Relaxed structures from a DFT study of the reaction Si-C + HBr → Si-Br + H-C of one molecule with one Si-C bond in hydrogenated amorphous silicon carbonitride (SiCN:H) with 39% H (modelled as Si36N22C28H54)

They can include metastable forms, forms that only their symmetry keeps from distorting, and reference structures, such as a clean host or a free molecule. Many lattices were held, and may come from another functional. Learned potentials proposed many of the starting structures, and made any amorphous part.

A cell of the film with the gas or its products, at a minimum along the reaction's path (1 Br, 28 C, 55 H, 22 N and 36 Si atoms), relaxed in r2SCAN+rVV10:
142
Lattice="11.5693 0.2679 -0.4327 0.2692 11.4984 0.0281 -0.4302 0.0328 11.6362" pbc="T T T"
C 7.813 11.13 0.002
Si 8.756 1.066 0.088
H 8.239 3.475 0.157
N 4.929 3.085 0.317
C 5.39 6.943 0.331
H 0.433 5.456 0.482
H 0.228 3.483 0.61
H 11.454 8.508 0.613
C 0.124 2.405 0.728
H 3.575 9.823 0.68
C 7.983 2.653 0.846
Si 3.374 3.735 0.892
C 0.766 8.89 1.043
H 4.825 10.907 0.978
Si 1.743 1.559 1.109
H 10.992 2.512 1.116
Si 3.678 6.829 1.052
H 6.151 6.873 1.115
Si 0.379 10.717 1.052
C 5.064 0.353 1.165
C 10.34 11.717 1.218
Si 6.26 3.168 1.454
H 9.758 10.878 1.584
H 8.579 2.865 1.752
H 6.452 4.59 1.846
Si 6.987 11.109 1.753
N 1.759 11.479 1.775
C 3.336 5.237 1.926
H 10.299 0.846 2.06
C 2.86 2.455 2.208
H 11.555 6.889 2.261
H 4.046 8.965 2.264
Si 4.28 1.313 2.526
H 4.241 5.061 2.535
C 3.449 8.065 2.452
Si 1.636 8.47 2.656
N 6.247 9.877 2.788
N 5.685 2.309 2.876
N 7.805 0.45 2.962
H 6.781 9.036 3.003
Br 9.523 8.99 3.046
C 0.867 6.902 3.277
Si 2.066 5.498 3.368
Si 2.082 11.347 3.451
H 5.584 6.776 3.661
C 3.61 0.135 3.83
Si 2.018 2.662 3.841
N 1.074 4.113 3.824
N 1.481 9.778 3.794
Si 6.806 1.562 3.93
Si 4.251 7.36 4.01
N 0.976 1.245 4.087
Si 9.089 11.02 4.057
H 7.278 3.749 4.237
Si 5.305 10.444 4.181
H 0.529 7.025 4.316
H 0.736 9.675 4.469
N 7.644 2.878 4.618
H 10.636 5.646 4.556
N 3.268 5.955 4.599
Si 11.464 4.439 4.711
N 10.438 3.009 4.837
Si 11.332 1.517 4.873
H 5.373 4.439 4.92
N 10.53 11.59 4.905
C 5.852 0.483 5.088
C 4.718 8.861 5.12
H 8.256 10.502 5.152
Si 4.103 1.125 5.388
C 3.155 2.811 5.373
Si 3.99 4.573 5.442
H 9.728 8.337 5.598
Si 8.921 3.115 5.739
H 8.599 5.594 5.685
H 3.841 9.167 5.71
H 5.487 8.53 5.836
H 6.425 0.332 6.007
H 1.699 10.144 6.147
H 1.004 8.523 6.261
Si 10.826 10.493 6.336
C 8.72 4.823 6.454
C 9.78 8.945 6.502
N 0.835 4.199 6.604
H 1.357 5.068 6.735
C 1.002 9.522 6.719
N 0.714 1.437 6.752
Si 1.847 2.8 6.811
N 3.81 0.355 6.887
H 8.766 9.125 6.865
H 4.523 10.935 6.949
N 8.486 1.952 7.003
H 7.487 2.187 7.092
H 7.817 4.828 7.076
N 3.992 4.997 7.114
H 9.568 5.11 7.086
H 10.317 8.35 7.254
H 4.072 5.979 7.36
H 5.468 3.008 7.944
H 7.233 10.898 7.87
C 10.693 11.469 7.906
Si 0.36 0.836 8.318
Si 8.825 0.861 8.306
Si 4.263 3.81 8.334
Si 3.312 0.852 8.435
C 2.78 2.672 8.421
H 3.039 8.691 8.383
Si 1.799 9.525 8.39
N 7.782 11.26 8.645
H 0.843 6.149 8.656
C 2.113 11.299 8.846
H -0.221 4.791 9.077
H 10.91 6.728 9.089
H 9.341 8.591 9.231
H 5.606 1.193 9.265
C 0.17 5.753 9.424
Si 10.973 10.345 9.411
N 0.182 2.188 9.466
H 4.557 4.5 9.605
N 0.701 8.9 9.623
C 4.69 0.788 9.703
H 6.723 9.209 9.809
H 8.55 2.691 9.869
H 5.169 11.22 9.911
C 8.987 1.691 10.011
Si 1.764 2.726 10.002
C 9.464 9.38 9.989
Si 7.804 10.206 10.064
Si 10.789 1.83 10.361
H 3.657 9.505 10.647
Si 1.963 11.296 10.664
H 9.704 8.862 10.922
Si 1.046 5.572 11.045
C 0.116 11.314 10.989
N 1.952 4.091 11.084
C 2.322 1.418 11.202
H 5.134 6.17 11.245
Si 1.431 8.539 11.192
H 6.513 11.621 11.159
C 2.809 9.764 11.29
Si 4.155 1.467 11.37
N 2.04 6.941 11.402
H 5.1 7.931 11.45

A cell of the film after the reaction (1 Br, 28 C, 55 H, 22 N and 36 Si atoms), relaxed in r2SCAN+rVV10:
142
Lattice="11.5693 0.2679 -0.4327 0.2692 11.4984 0.0281 -0.4302 0.0328 11.6362" pbc="T T T"
C 7.814 11.132 -0.001
Si 8.759 1.067 0.085
H 8.243 3.476 0.155
N 4.932 3.084 0.314
C 5.39 6.943 0.327
H 0.455 5.447 0.522
H 0.229 3.484 0.612
H 11.455 8.51 0.616
C 0.126 2.405 0.727
H 3.578 9.82 0.678
C 7.986 2.654 0.845
Si 3.378 3.735 0.891
C 0.768 8.891 1.045
H 4.827 10.908 0.977
Si 1.746 1.561 1.108
H 10.994 2.509 1.115
Si 3.679 6.831 1.051
H 6.152 6.893 1.111
Si 0.382 10.718 1.05
C 5.066 0.354 1.163
C 10.341 11.714 1.216
Si 6.263 3.168 1.452
H 9.758 10.872 1.573
H 8.583 2.866 1.751
H 6.454 4.59 1.843
Si 6.99 11.11 1.75
N 1.76 11.481 1.774
C 3.34 5.238 1.925
H 10.294 0.837 2.063
C 2.864 2.455 2.207
H 11.559 6.888 2.265
H 4.051 8.967 2.264
Si 4.283 1.313 2.524
H 4.246 5.063 2.533
C 3.453 8.067 2.453
Si 1.64 8.471 2.659
N 6.252 9.878 2.786
N 5.689 2.309 2.874
N 7.808 0.45 2.959
H 6.779 9.031 2.995
Br 9.531 8.99 3.052
C 0.873 6.903 3.279
Si 2.071 5.498 3.369
Si 2.087 11.347 3.449
H 5.589 6.776 3.658
C 3.615 0.135 3.828
Si 2.022 2.663 3.841
N 1.079 4.114 3.826
N 1.49 9.777 3.802
Si 6.809 1.562 3.928
Si 4.256 7.36 4.01
N 0.981 1.245 4.087
Si 9.09 11.023 4.057
H 7.284 3.748 4.231
Si 5.311 10.444 4.18
H 0.537 7.027 4.318
H 0.682 9.709 4.411
N 7.65 2.878 4.614
H 10.643 5.649 4.561
N 3.274 5.954 4.599
Si 11.47 4.44 4.713
N 10.444 3.01 4.838
Si 11.336 1.518 4.873
H 5.379 4.438 4.917
N 10.534 11.589 4.903
C 5.855 0.484 5.087
C 4.723 8.861 5.119
H 8.257 10.506 5.152
Si 4.107 1.125 5.386
C 3.16 2.811 5.372
Si 3.997 4.572 5.441
H 9.698 8.345 5.606
Si 8.925 3.117 5.737
H 8.596 5.594 5.673
H 3.844 9.165 5.706
H 5.491 8.531 5.837
H 6.43 0.332 6.005
H 1.69 10.129 6.136
H 0.989 8.516 6.262
Si 10.826 10.492 6.337
C 8.721 4.827 6.446
C 9.768 8.953 6.508
N 0.841 4.202 6.606
H 1.368 5.069 6.732
C 0.997 9.515 6.719
N 0.717 1.438 6.752
Si 1.851 2.8 6.811
N 3.806 0.351 6.882
H 8.761 9.144 6.886
H 4.496 10.921 6.938
N 8.489 1.958 7.003
H 7.492 2.198 7.096
H 7.817 4.832 7.068
N 4.001 4.994 7.114
H 9.567 5.121 7.077
H 10.309 8.353 7.255
H 4.084 5.975 7.362
H 5.469 2.993 7.924
H 7.213 10.923 7.873
C 10.694 11.471 7.904
Si 0.363 0.836 8.317
Si 8.828 0.863 8.304
Si 4.272 3.8 8.328
Si 3.313 0.849 8.433
C 2.784 2.669 8.419
H 3.038 8.687 8.382
Si 1.798 9.521 8.387
N 7.784 11.263 8.642
H 11.284 5.049 8.71
H 0.77 6.127 8.67
C 2.115 11.296 8.844
H 10.87 6.725 9.15
H 9.344 8.592 9.235
H 5.607 1.193 9.263
Si 10.973 10.346 9.41
N 0.186 2.188 9.465
C 0.122 5.745 9.465
H 4.582 4.481 9.6
N 0.7 8.899 9.623
C 4.692 0.786 9.7
H 6.721 9.213 9.803
H 8.554 2.693 9.868
H 5.173 11.219 9.91
C 8.991 1.692 10.01
Si 1.769 2.726 10
C 9.464 9.385 9.989
Si 7.803 10.209 10.059
Si 10.792 1.831 10.36
H 3.656 9.502 10.644
Si 1.966 11.295 10.662
H 9.701 8.873 10.926
C 0.119 11.315 10.988
N 1.955 4.091 11.082
Si 1.042 5.568 11.062
C 2.325 1.417 11.2
Si 1.431 8.538 11.192
H 6.513 11.624 11.157
H 5.136 6.156 11.258
C 2.81 9.762 11.289
Si 4.157 1.466 11.367
N 2.039 6.941 11.402
H 5.093 7.92 11.424

A cell of the film after the gas was taken out (28 C, 54 H, 22 N and 36 Si atoms), relaxed in r2SCAN+rVV10:
140
Lattice="11.5693 0.2679 -0.4327 0.2692 11.4984 0.0281 -0.4302 0.0328 11.6362" pbc="T T T"
C 7.87 11.132 0.081
H 8.267 3.462 0.248
Si 8.814 1.048 0.282
C 5.372 6.954 0.297
N 4.957 3.047 0.362
H 0.395 3.521 0.535
H 0.485 5.422 0.569
C 0.181 2.477 0.747
H 11.417 8.518 0.691
H 3.56 9.801 0.672
Si 3.411 3.737 0.916
C 8.011 2.657 0.957
Si 3.672 6.848 1.049
H 4.78 10.88 1.048
H 11.015 2.769 1.116
H 6.144 6.878 1.071
C 0.73 8.901 1.096
C 5.048 0.315 1.208
Si 1.762 1.568 1.16
Si 0.347 10.731 1.164
C 10.166 0.352 1.522
Si 6.272 3.141 1.526
Si 6.976 11.085 1.784
N 1.782 11.478 1.814
H 10.706 1.248 1.86
H 8.579 2.91 1.871
H 6.427 4.572 1.905
C 3.358 5.254 1.933
C 2.901 2.463 2.241
H 4.063 8.971 2.279
H 11.56 6.918 2.39
H 4.274 5.103 2.531
C 3.465 8.07 2.465
Si 4.308 1.303 2.576
Si 1.653 8.488 2.679
N 6.274 9.834 2.82
N 7.785 0.42 2.932
N 5.716 2.269 2.947
H 6.87 9.049 3.087
Si 9.681 11.315 3.197
H 9.628 9.829 3.269
Si 2.113 5.519 3.401
C 0.908 6.933 3.351
Si 2.114 11.369 3.493
H 5.629 6.792 3.637
N 1.457 9.814 3.792
C 3.647 0.126 3.881
Si 2.082 2.694 3.88
N 1.135 4.145 3.88
Si 6.87 1.481 3.967
Si 4.295 7.356 4.013
N 1.036 1.298 4.109
H 7.324 3.657 4.237
Si 5.338 10.418 4.217
H 0.633 7.064 4.407
N 7.722 2.804 4.629
N 3.334 5.95 4.622
N 10.267 0.262 4.736
H 10.759 5.752 4.653
H 1.194 9.523 4.721
Si 11.372 1.615 4.872
N 10.495 3.117 4.885
H 5.444 4.447 4.957
C 5.908 0.417 5.138
C 4.743 8.837 5.145
Si -0.024 4.247 5.216
H 9.547 8.66 5.25
Si 4.159 1.099 5.441
C 3.222 2.808 5.416
Si 4.058 4.569 5.478
H 8.585 5.625 5.537
H 3.865 9.133 5.738
Si 8.955 3.161 5.764
H 8.342 9.812 5.849
H 5.508 8.498 5.861
H 6.51 0.256 6.04
C 9.322 9.364 6.058
H 1.523 10.178 6.206
Si 10.654 10.664 6.203
H 0.792 8.551 6.291
C 8.672 4.906 6.359
N 0.932 4.241 6.663
C 0.79 9.555 6.739
N 0.733 1.477 6.773
Si 1.901 2.809 6.849
H 1.488 5.088 6.794
N 3.811 0.321 6.93
H 7.734 4.936 6.927
H 9.477 5.241 7.022
H 9.243 8.791 6.988
H 4.507 10.893 6.989
N 8.527 2.13 7.151
N 4.06 4.974 7.157
H 7.569 2.479 7.3
H 4.173 5.948 7.422
H 5.493 2.934 7.943
H 7.184 11.034 7.936
C 10.63 11.534 7.892
Si 0.329 0.872 8.328
H 2.887 8.68 8.284
Si 8.809 0.956 8.395
Si 4.314 3.761 8.362
Si 1.667 9.537 8.386
Si 3.293 0.812 8.479
C 2.811 2.648 8.462
H 0.718 6.096 8.696
N 7.754 11.363 8.711
H 11.23 5.038 8.779
C 2.05 11.297 8.872
H 10.853 6.727 9.218
H 9.278 8.647 9.165
H 5.575 1.146 9.303
Si 10.908 10.387 9.417
N 0.184 2.202 9.505
C 0.091 5.731 9.515
H 4.649 4.429 9.635
N 0.62 8.919 9.655
C 4.668 0.736 9.753
H 6.658 9.31 9.837
Si 1.781 2.727 10.031
C 9.406 9.4 9.958
H 5.165 11.175 9.98
H 8.512 2.69 10.06
Si 7.775 10.266 10.094
C 8.993 1.704 10.152
Si 10.795 1.867 10.418
H 3.578 9.495 10.618
Si 1.908 11.299 10.702
H 9.668 8.84 10.861
N 2.001 4.105 11.095
Si 1.051 5.564 11.088
C 0.045 11.323 11.067
H 6.344 0.217 11.215
C 2.31 1.411 11.236
H 5.097 6.177 11.212
Si 1.37 8.552 11.216
C 2.758 9.761 11.295
Si 4.147 1.431 11.415
N 2.007 6.963 11.421
H 5.083 7.939 11.412

A cell of the film with the gas or its products, at a minimum along the reaction's path (1 Br, 28 C, 55 H, 22 N and 36 Si atoms), relaxed in r2SCAN+rVV10:
142
Lattice="11.5693 0.2679 -0.4327 0.2692 11.4984 0.0281 -0.4302 0.0328 11.6362" pbc="T T T"
C 7.829 11.162 0.121
Si 8.777 1.075 0.319
H 8.223 3.484 0.28
C 5.319 6.964 0.313
N 4.91 3.045 0.383
H 0.35 3.52 0.554
H 0.424 5.418 0.567
H 11.362 8.519 0.715
H 3.514 9.794 0.691
C 0.136 2.476 0.767
Si 3.362 3.736 0.934
C 7.969 2.679 0.988
H 10.971 2.769 1.137
Si 3.621 6.847 1.067
H 6.093 6.872 1.083
C 0.676 8.9 1.118
H 4.732 10.878 1.072
C 4.999 0.314 1.23
Si 1.716 1.566 1.179
Si 0.299 10.731 1.187
C 10.123 0.362 1.55
Si 6.222 3.147 1.55
Si 6.926 11.092 1.817
N 1.737 11.476 1.832
H 10.674 1.248 1.896
H 8.53 2.934 1.906
H 6.366 4.579 1.93
C 3.309 5.253 1.951
C 2.852 2.463 2.26
H 4.008 8.97 2.298
H 11.509 6.914 2.409
C 3.413 8.067 2.482
Si 4.259 1.304 2.597
H 4.224 5.103 2.55
Si 1.601 8.485 2.7
N 6.228 9.834 2.841
N 7.739 0.423 2.958
N 5.667 2.269 2.968
H 6.827 9.054 3.115
Si 9.633 11.315 3.22
H 9.577 9.827 3.278
Si 2.064 5.517 3.42
C 0.856 6.93 3.37
Si 2.067 11.367 3.512
H 5.577 6.793 3.66
N 1.407 9.812 3.811
C 3.598 0.126 3.899
Si 2.034 2.692 3.899
N 1.086 4.143 3.899
Si 6.819 1.48 3.991
Si 4.242 7.356 4.035
N 0.988 1.294 4.127
Si 5.285 10.414 4.238
H 7.248 3.656 4.29
H 0.582 7.058 4.427
N 7.673 2.801 4.647
N 3.284 5.946 4.639
H 10.708 5.745 4.674
H 1.129 9.527 4.737
N 10.219 0.256 4.757
Si 11.326 1.608 4.891
N 10.45 3.109 4.898
H 5.393 4.452 4.994
C 5.856 0.414 5.159
Si -0.073 4.243 5.236
H 9.496 8.678 5.234
C 4.678 8.842 5.158
C 3.172 2.804 5.435
Si 4.108 1.096 5.461
Si 4.002 4.568 5.504
H 8.514 5.617 5.541
H 3.791 9.141 5.736
Si 8.913 3.156 5.775
H 5.427 8.504 5.89
H 8.295 9.767 5.945
H 6.456 0.253 6.063
C 9.297 9.341 6.083
H 1.488 10.168 6.23
Si 10.611 10.656 6.224
H 0.749 8.546 6.313
C 8.604 4.894 6.359
N 0.881 4.232 6.683
N 0.685 1.47 6.793
H 1.435 5.08 6.824
C 0.748 9.55 6.761
N 3.757 0.313 6.948
Si 1.852 2.803 6.868
H 7.651 4.886 6.9
H 9.275 8.72 6.985
H 4.443 10.88 7.001
H 9.373 5.256 7.051
N 8.483 2.128 7.167
N 3.982 4.968 7.182
H 7.522 2.472 7.309
H 4.197 5.928 7.442
C 10.582 11.53 7.914
H 5.449 2.936 7.969
H 7.178 10.989 7.96
Br 6.597 7.135 8.193
Si 0.284 0.866 8.348
H 2.839 8.67 8.316
Si 8.768 0.962 8.414
Si 4.263 3.758 8.383
Si 1.62 9.53 8.41
Si 3.245 0.805 8.498
C 2.764 2.639 8.48
H 0.701 6.11 8.71
N 7.706 11.372 8.741
H 11.213 5.039 8.759
C 2.002 11.291 8.894
H 6.535 8.279 9.116
H 10.814 6.719 9.206
H 9.193 8.673 9.172
H 5.525 1.144 9.32
Si 10.861 10.386 9.438
N 0.138 2.196 9.524
C 0.06 5.732 9.512
H 4.592 4.425 9.657
N 0.566 8.915 9.678
C 4.621 0.731 9.774
H 6.595 9.377 9.942
Si 1.736 2.723 10.049
C 9.35 9.402 9.983
H 5.12 11.172 10.004
H 8.47 2.7 10.08
Si 7.762 10.323 10.149
C 8.947 1.711 10.175
Si 10.75 1.867 10.438
H 3.522 9.487 10.634
Si 1.859 11.296 10.724
H 9.615 8.819 10.871
N 1.953 4.103 11.112
Si 1.001 5.561 11.097
C -0.005 11.322 11.089
H 6.305 0.247 11.248
H 5.045 6.208 11.204
Si 1.317 8.549 11.239
C 2.262 1.408 11.256
C 2.706 9.757 11.315
Si 4.099 1.429 11.435
N 1.953 6.961 11.443
H 5.023 7.964 11.452

A cell of the film with the gas or its products, at a minimum along the reaction's path (1 Br, 28 C, 55 H, 22 N and 36 Si atoms), relaxed in r2SCAN+rVV10:
142
Lattice="11.5693 0.2679 -0.4327 0.2692 11.4984 0.0281 -0.4302 0.0328 11.6362" pbc="T T T"
C 7.808 11.151 0.079
Si 8.752 1.068 0.282
H 8.215 3.477 0.259
C 5.289 6.936 0.269
N 4.896 3.072 0.361
H 0.331 3.547 0.537
H 0.395 5.448 0.526
C 0.121 2.502 0.748
H 11.352 8.543 0.686
H 3.498 9.825 0.67
Si 3.347 3.758 0.915
C 7.951 2.672 0.963
H 6.069 6.829 1.031
Si 3.592 6.869 1.05
H 4.718 10.903 1.043
H 10.954 2.792 1.117
C 0.666 8.926 1.094
C 4.987 0.337 1.205
Si 1.7 1.591 1.159
Si 0.284 10.756 1.162
C 10.104 0.374 1.522
Si 6.214 3.159 1.525
Si 6.913 11.104 1.78
N 1.721 11.501 1.812
H 10.644 1.271 1.86
H 8.514 2.918 1.882
H 6.37 4.592 1.903
C 3.292 5.275 1.932
C 2.84 2.485 2.241
H 3.998 8.994 2.274
H 11.501 6.936 2.378
H 4.211 5.129 2.529
C 3.402 8.093 2.46
Si 4.247 1.324 2.574
Si 1.587 8.511 2.676
N 6.21 9.851 2.815
N 7.723 0.433 2.933
N 5.655 2.288 2.946
H 6.813 9.075 3.091
Si 9.62 11.335 3.195
C 0.844 6.954 3.345
H 9.572 9.846 3.265
Si 2.049 5.54 3.401
Si 2.051 11.392 3.491
H 5.564 6.811 3.629
N 1.396 9.835 3.79
C 3.585 0.146 3.879
Si 2.021 2.715 3.878
N 1.073 4.166 3.877
Si 6.808 1.496 3.965
Si 4.232 7.376 4.01
N 0.973 1.32 4.109
H 7.251 3.668 4.245
Si 5.275 10.437 4.214
H 0.562 7.084 4.399
N 7.662 2.816 4.625
N 3.272 5.971 4.62
N 10.203 0.286 4.735
H 10.702 5.777 4.65
H 1.114 9.549 4.715
Si 11.309 1.639 4.871
N 10.433 3.142 4.884
H 5.382 4.469 4.945
C 5.845 0.434 5.136
C 4.681 8.855 5.141
Si -0.085 4.27 5.214
H 9.483 8.694 5.234
Si 4.098 1.12 5.439
C 3.162 2.829 5.413
Si 3.999 4.589 5.473
H 8.501 5.639 5.452
H 3.805 9.151 5.736
Si 8.891 3.192 5.759
H 5.449 8.516 5.855
H 8.281 9.815 5.894
H 6.448 0.276 6.038
C 9.272 9.377 6.064
H 1.468 10.199 6.203
Si 10.594 10.688 6.204
C 8.583 4.95 6.3
H 0.733 8.575 6.292
N 0.874 4.264 6.658
C 0.732 9.581 6.738
N 0.673 1.502 6.772
Si 1.842 2.832 6.846
H 1.428 5.112 6.79
N 3.752 0.345 6.929
H 7.637 4.991 6.853
H 9.371 5.326 6.963
H 9.229 8.781 6.982
H 4.455 10.921 6.993
N 8.479 2.193 7.174
N 4.007 4.997 7.152
H 7.546 2.589 7.367
H 4.138 5.97 7.41
H 7.126 11.064 7.931
C 10.567 11.564 7.889
H 5.444 2.97 7.978
Si 0.267 0.9 8.327
H 2.827 8.706 8.285
Si 8.748 0.991 8.396
Si 4.254 3.792 8.368
Si 1.607 9.565 8.385
Si 3.233 0.839 8.478
C 2.752 2.675 8.46
H 11.207 5.081 8.714
H 0.742 6.116 8.674
N 7.692 11.395 8.708
C 1.989 11.325 8.871
H 10.852 6.779 9.143
H 9.214 8.68 9.155
H 5.515 1.17 9.302
Si 10.845 10.417 9.414
N 0.123 2.227 9.505
C 0.075 5.764 9.468
H 4.56 4.477 9.638
N 0.558 8.948 9.653
C 4.607 0.759 9.752
H 6.602 9.331 9.83
Si 1.72 2.751 10.03
Br 7.976 5.79 9.998
C 9.347 9.429 9.95
H 5.103 11.199 9.978
H 8.449 2.717 10.07
Si 7.717 10.292 10.088
C 8.931 1.731 10.156
Si 10.732 1.895 10.419
H 3.515 9.52 10.615
H 6.891 6.35 10.744
Si 1.846 11.325 10.7
H 9.606 8.858 10.848
N 1.939 4.13 11.094
Si 0.985 5.587 11.069
C -0.016 11.35 11.066
H 6.284 0.239 11.213
C 2.249 1.436 11.235
H 4.928 6.135 11.194
Si 1.303 8.579 11.213
C 2.695 9.784 11.293
Si 4.086 1.454 11.413
N 1.936 6.987 11.421
H 5.016 7.909 11.367

A cell of the film after the reaction (1 Br, 28 C, 55 H, 22 N and 36 Si atoms), relaxed in r2SCAN+rVV10:
142
Lattice="11.5693 0.2679 -0.4327 0.2692 11.4984 0.0281 -0.4302 0.0328 11.6362" pbc="T T T"
C 7.919 11.163 0.085
C 5.375 6.952 0.24
Si 8.88 1.058 0.291
H 8.339 3.475 0.256
N 5.016 3.039 0.37
H 0.448 3.474 0.581
H 3.605 9.736 0.609
C 0.244 2.426 0.768
H 11.439 8.525 0.789
C 8.083 2.67 0.964
Si 3.479 3.719 0.951
H 0.718 5.311 0.998
Si 3.703 6.831 1.046
H 6.16 6.945 1.005
H 11.073 2.706 1.131
H 4.816 10.868 1.079
C 5.095 0.3 1.227
Si 1.834 1.536 1.174
C 0.762 8.893 1.165
Si 0.407 10.721 1.175
C 10.229 0.348 1.529
Si 6.339 3.145 1.526
Si 7.035 11.089 1.786
N 1.844 11.449 1.837
H 10.773 1.235 1.88
H 8.644 2.925 1.882
H 6.486 4.579 1.898
C 3.44 5.243 1.956
C 2.963 2.446 2.257
H 4.128 8.961 2.265
H 4.373 5.121 2.533
C 3.533 8.061 2.464
Si 4.377 1.3 2.595
Si 1.731 8.491 2.732
N 6.353 9.835 2.823
N 7.851 0.425 2.932
N 5.788 2.269 2.945
H 0.06 6.665 2.94
H 6.952 9.056 3.098
Si 9.74 11.318 3.202
H 9.696 9.829 3.291
Si 2.203 5.514 3.426
C 1.005 6.935 3.418
Si 2.196 11.37 3.514
H 5.715 6.787 3.611
C 3.724 0.128 3.903
Si 2.147 2.689 3.893
N 1.213 4.147 3.903
N 1.593 9.807 3.878
Si 6.943 1.49 3.968
Si 4.387 7.349 4.008
N 1.097 1.295 4.115
Si 5.421 10.421 4.223
H 7.377 3.664 4.254
H 0.793 7.053 4.49
N 7.8 2.812 4.624
N 3.435 5.943 4.633
N 10.309 0.282 4.75
H 10.836 5.768 4.666
H 5.518 4.385 4.821
H 1.68 9.491 4.836
N 10.569 3.135 4.897
C 5.982 0.433 5.142
C 4.85 8.835 5.131
Si 0.053 4.264 5.235
Si -0.13 1.356 5.316
H 9.222 8.78 5.346
C 3.294 2.81 5.418
Si 4.178 4.54 5.44
Si 4.235 1.111 5.452
H 8.649 5.647 5.494
H 3.989 9.122 5.748
H 8.134 10.117 5.742
Si 9.025 3.19 5.762
H 5.623 8.49 5.837
H 0.43 8.581 5.863
H 6.58 0.287 6.048
C 9.028 9.579 6.071
Si 10.531 10.682 6.212
C 8.718 4.94 6.327
H 1.337 9.941 6.566
N 1.009 4.277 6.689
C 0.474 9.274 6.714
N 0.81 1.511 6.774
H 1.552 5.135 6.817
Si 1.986 2.845 6.864
H 7.764 4.973 6.869
N 3.917 0.383 6.97
H 9.503 5.291 7.008
H 8.802 9.11 7.035
N 4.302 4.951 7.1
H 4.575 10.939 7.053
N 8.605 2.182 7.171
H 7.66 2.557 7.341
H 4.222 5.938 7.325
H 0.447 6.829 7.875
H 7.167 11.171 7.949
C 10.69 11.551 7.889
Br 3.186 7.94 8.145
Si 0.92 8.194 8.167
Si 0.404 0.888 8.315
H 5.619 3.036 8.265
H 2.279 10.49 8.312
Si 8.87 0.995 8.404
Si 4.387 3.871 8.432
Si 3.41 0.928 8.506
C 2.893 2.735 8.49
N 7.798 11.423 8.704
C 2.164 11.417 8.87
H 0.025 5.145 9.051
H 9.283 8.68 9.173
H 5.691 1.18 9.378
Si 10.936 10.4 9.406
N 0.253 2.193 9.518
H 10.737 6.679 9.537
C 11.251 5.715 9.613
H 4.535 4.682 9.656
N 0.513 8.781 9.714
C 4.761 0.778 9.782
H 6.652 9.384 9.812
H 10.516 4.967 9.934
C 9.404 9.45 9.952
H 5.205 11.2 9.969
Si 1.841 2.726 10.059
H 8.616 2.713 10.084
Si 7.784 10.32 10.08
C 9.07 1.713 10.166
Si 10.873 1.841 10.423
H 3.541 9.379 10.542
Si 1.977 11.256 10.671
H 9.672 8.904 10.864
C 0.117 11.283 11.062
H 6.397 0.272 11.241
C 2.369 1.374 11.245
N 2.032 4.073 11.163
H 5.114 6.138 11.202
C 2.763 9.688 11.245
Si 1.018 5.473 11.334
H 5.047 7.906 11.295
Si 1.354 8.499 11.258
Si 4.203 1.42 11.437
N 1.968 6.91 11.473
